Relaxed structures: BeCd4Te5

In BeCd4Te5, every Cd atom was replaced by Mg or Zn. Each began in the structure of BeCd4Te5, and the atoms and the lattice relaxed within its symmetry.

BeCd4Te5 (I-4), relaxed in LDA (GPAW):
{"group": "I-4", "cell": {"a": 9.797, "c": 6.227}, "sites": [["Be", "2a", 0, 0, 0], ["Cd", "8g", 0.1024, 0.2919, 0.5002], ["Te", "2d", 0, 0.5, 0.75], ["Te", "8g", 0.088, 0.8166, 0.2209]]}

BeMg4Te5 (I-4), relaxed in r2SCAN (VASP):
{"group": "I-4", "cell": {"a": 9.94, "c": 6.319}, "sites": [["Be", "2a", 0, 0, 0], ["Mg", "8g", 0.1025, 0.2935, 0.5009], ["Te", "2d", 0, 0.5, 0.75], ["Te", "8g", 0.0892, 0.815, 0.2245]]}

BeZn4Te5 (I-4), relaxed in LDA (GPAW):
{"group": "I-4", "cell": {"a": 9.308, "c": 5.894}, "sites": [["Be", "2a", 0, 0, 0], ["Te", "2d", 0, 0.5, 0.75], ["Te", "8g", 0.094, 0.8088, 0.2347], ["Zn", "8g", 0.1011, 0.2962, 0.5001]]}

BeZn4Te5 (I-4), relaxed in r2SCAN (VASP):
{"group": "I-4", "cell": {"a": 9.513, "c": 6.025}, "sites": [["Be", "2a", 0, 0, 0], ["Te", "2d", 0, 0.5, 0.75], ["Te", "8g", 0.0935, 0.8091, 0.2348], ["Zn", "8g", 0.1017, 0.2962, 0.5004]]}

BeZn4Te5 (I-4), held on the lattice of BeCd4Te5, relaxed in PBEsol (VASP):
{"group": "I-4", "cell": {"a": 9.947, "c": 6.325}, "sites": [["Be", "2a", 0, 0, 0], ["Te", "2d", 0, 0.5, 0.75], ["Te", "8g", 0.094, 0.8089, 0.2352], ["Zn", "8g", 0.1011, 0.2963, 0.5017]]}

BeZn4Te5 (I-4), held on the lattice of BeCd4Te5, relaxed in r2SCAN (VASP):
{"group": "I-4", "cell": {"a": 10.047, "c": 6.39}, "sites": [["Be", "2a", 0, 0, 0], ["Te", "2d", 0, 0.5, 0.75], ["Te", "8g", 0.094, 0.8087, 0.236], ["Zn", "8g", 0.102, 0.2968, 0.5021]]}
